Relaxed structures from a DFT study of gaseous Ta(NMe2)4; name: tetrakis(dimethylamido)tantalum

They can include metastable forms and fragments. An ion may have rearranged or come apart. Learned potentials proposed many of the starting structures.

The neutral form of Ta(NMe2)4 (8 C, 24 H, 4 N and 1 Ta atoms, doublet), relaxed in ωB97X-D3(BJ):
37
pbc="F F F"
Ta 0 -0.001 0
C 2.124 -0.841 -2.015
N 1.038 0.072 -1.708
C 0.619 0.841 -2.865
H 3.032 -0.298 -2.342
H 1.855 -1.55 -2.823
H 2.391 -1.431 -1.123
H 0.299 0.19 -3.703
H 1.438 1.486 -3.244
H -0.227 1.496 -2.605
C 2.621 -0.008 1.551
N 1.251 -0.483 1.483
C 0.819 -1.098 2.725
H 2.767 0.724 2.37
H 3.333 -0.84 1.722
H 2.903 0.483 0.605
H -0.234 -1.413 2.65
H 1.421 -1.996 2.967
H 0.904 -0.403 3.584
C -2.741 -1.107 -0.734
N -1.451 -1.372 -0.123
C -1.237 -2.786 0.123
H -2.855 -0.03 -0.938
H -2.866 -1.649 -1.692
H -3.575 -1.413 -0.072
H -1.311 -3.386 -0.806
H -0.236 -2.953 0.553
H -1.981 -3.192 0.838
C -2.004 1.956 1.197
N -0.839 1.781 0.348
C -0.201 3.042 0.018
H -2.79 2.552 0.692
H -2.441 0.978 1.454
H -1.753 2.476 2.143
H 0.697 2.868 -0.596
H 0.11 3.599 0.924
H -0.879 3.703 -0.558

The cation of Ta(NMe2)4 (8 C, 24 H, 4 N and 1 Ta atoms, charge +1, singlet), relaxed in ωB97X-D3(BJ):
37
pbc="F F F"
Ta 0 0.005 0.002
C 1.52 -2.315 -1.37
N 0.691 -1.118 -1.423
C 0.435 -0.63 -2.78
H 1.042 -3.141 -1.923
H 1.669 -2.633 -0.329
H 2.51 -2.126 -1.821
H 1.377 -0.385 -3.299
H -0.105 -1.389 -3.37
H -0.188 0.281 -2.757
C -2.848 -0.954 -0.778
N -1.923 -0.235 0.086
C -2.535 0.314 1.298
H -3.665 -0.29 -1.107
H -2.325 -1.331 -1.668
H -3.295 -1.812 -0.247
H -2.983 -0.483 1.915
H -1.781 0.836 1.915
H -3.318 1.047 1.042
C -0.486 3.049 -0.414
N 0.376 1.877 -0.348
C 1.769 2.132 -0.719
H -0.514 3.456 -1.439
H -0.117 3.839 0.261
H -1.511 2.786 -0.118
H 2.23 2.862 -0.033
H 2.365 1.202 -0.664
H 1.843 2.518 -1.75
C 0.364 -1.786 2.226
N 0.838 -0.515 1.675
C 1.777 0.192 2.536
H -0.354 -2.267 1.538
H -0.143 -1.636 3.194
H 1.204 -2.485 2.372
H 2.671 -0.427 2.724
H 2.097 1.132 2.065
H 1.313 0.432 3.508

The anion of Ta(NMe2)4 (8 C, 24 H, 4 N and 1 Ta atoms, charge -1, singlet), relaxed in ωB97X-D3(BJ):
37
pbc="F F F"
Ta 0 0.003 -0.002
C 2.404 -1.623 -1.175
N 1.186 -0.899 -1.447
C 0.904 -0.889 -2.862
H 3.28 -1.191 -1.712
H 2.331 -2.687 -1.493
H 2.624 -1.612 -0.097
H 0.812 -1.917 -3.281
H 1.711 -0.384 -3.439
H -0.035 -0.352 -3.061
C 1.868 0.648 2.425
N 1.703 0.651 0.992
C 2.885 1.166 0.343
H 2.714 -0.003 2.742
H 2.084 1.665 2.827
H 0.957 0.272 2.914
H 2.76 1.149 -0.749
H 3.094 2.217 0.643
H 3.796 0.577 0.599
C -2.902 0.133 -1.166
N -1.703 -0.652 -0.991
C -1.851 -1.953 -1.598
H -2.79 1.116 -0.686
H -3.127 0.306 -2.242
H -3.799 -0.366 -0.731
H -2.082 -1.886 -2.686
H -0.928 -2.538 -1.478
H -2.68 -2.532 -1.133
C -0.921 2.193 2.035
N -1.186 0.903 1.444
C -2.387 0.325 1.997
H -0.815 2.135 3.142
H 0.005 2.62 1.623
H -1.744 2.915 1.833
H -2.594 -0.649 1.53
H -3.277 0.979 1.847
H -2.297 0.161 3.095
